Relaxed surfaces of ZrScF7 (Cmcm)

Miller indices refer to the conventional cell with roughly a = 6.6 Å, b = 10.5 Å, c = 8.0 Å. A slab's termination, or an adsorbate's site, needn't be the most stable one. Unless it was free, the lattice is the bulk crystal's, which may come from another functional.

A (110) slab (28 F, 4 Sc and 4 Zr atoms), relaxed in r2SCAN+rVV10:
36
Lattice="6.1494 0 0 0 8.1796 0 0 0 25.5483" pbc="T T F"
F 5.714 2.045 7.189
F 5.638 6.135 7.213
Zr 6.037 2.045 9.045
Sc 6.001 6.135 8.994
F 1.904 2.045 9.085
F 1.887 6.135 9.11
F 6.034 0.014 9.202
F 6.034 4.076 9.202
F 4.211 2.045 9.892
F 4.193 6.135 9.89
F 2.588 0.003 11.116
F 0.54 2.045 11.071
F 2.588 4.087 11.116
F 0.52 6.135 11.075
Zr 2.534 6.135 11.113
Sc 2.557 2.045 11.161
F 4.194 2.045 12.433
F 4.171 6.135 12.402
F 1.979 2.045 13.146
F 1.956 6.135 13.115
Zr 3.616 2.045 14.435
F 3.561 4.093 14.433
Sc 3.592 6.135 14.388
F 3.561 8.177 14.433
F 5.63 2.045 14.473
F 5.609 6.135 14.477
F 1.957 2.045 15.658
F 1.939 6.135 15.656
F 0.115 4.104 16.346
F 0.115 8.166 16.346
F 4.263 2.045 16.438
Zr 0.113 6.135 16.503
F 4.246 6.135 16.463
Sc 0.149 2.045 16.554
F 0.511 2.045 18.335
F 0.436 6.135 18.359

A (100) slab (56 F, 8 Sc and 8 Zr atoms), relaxed in r2SCAN+rVV10:
72
Lattice="8.1796 0 0 0 10.4241 0 0 0 27.3067" pbc="T T F"
F 2.045 2.751 7.09
F 6.135 2.86 7.13
F 2.045 7.564 7.13
F 6.135 7.674 7.09
F 6.135 0.015 8.365
F 2.045 10.409 8.365
Sc 2.045 2.025 8.755
Zr 6.135 2.009 8.809
Zr 2.045 8.415 8.809
Sc 6.135 8.399 8.755
F 4.101 1.887 8.924
F 8.168 1.887 8.924
F 0.012 8.537 8.924
F 4.078 8.537 8.924
F 6.135 3.695 9.939
F 2.045 6.729 9.939
F 2.045 3.683 9.962
F 6.135 6.741 9.962
F 2.045 1.455 10.825
F 6.135 1.474 10.839
F 2.045 8.95 10.839
F 6.135 8.969 10.825
Zr 2.045 3.13 11.996
F 4.091 3.163 12.002
Sc 6.135 3.157 12.03
F 8.178 3.163 12.002
F 2.045 5.199 11.967
F 6.135 5.225 11.967
F 0.002 7.261 12.002
Sc 2.045 7.267 12.03
F 4.088 7.261 12.002
Zr 6.135 7.294 11.996
F 2.045 1.491 13.286
F 6.135 1.511 13.321
F 2.045 8.914 13.321
F 6.135 8.933 13.286
F 2.045 3.701 13.986
F 6.135 3.721 14.021
F 2.045 6.703 14.021
F 6.135 6.723 13.986
F 6.135 0.013 15.34
F 0.002 2.049 15.304
F 4.088 2.049 15.304
Sc 2.045 2.055 15.277
Zr 6.135 2.082 15.31
Zr 2.045 8.342 15.31
F 4.091 8.375 15.304
Sc 6.135 8.369 15.277
F 8.178 8.375 15.304
F 2.045 10.411 15.34
F 2.045 3.738 16.468
F 6.135 3.757 16.482
F 2.045 6.667 16.482
F 6.135 6.686 16.468
F 6.135 1.529 17.344
F 2.045 8.895 17.344
F 2.045 1.517 17.368
F 6.135 8.908 17.368
F 0.012 3.325 18.382
F 4.078 3.325 18.382
F 4.101 7.099 18.382
F 8.168 7.099 18.382
Zr 2.045 3.203 18.498
Zr 6.135 7.221 18.498
Sc 6.135 3.187 18.552
Sc 2.045 7.237 18.552
F 2.045 5.197 18.941
F 6.135 5.227 18.941
F 2.045 2.352 20.177
F 6.135 2.462 20.217
F 2.045 7.963 20.217
F 6.135 8.072 20.177
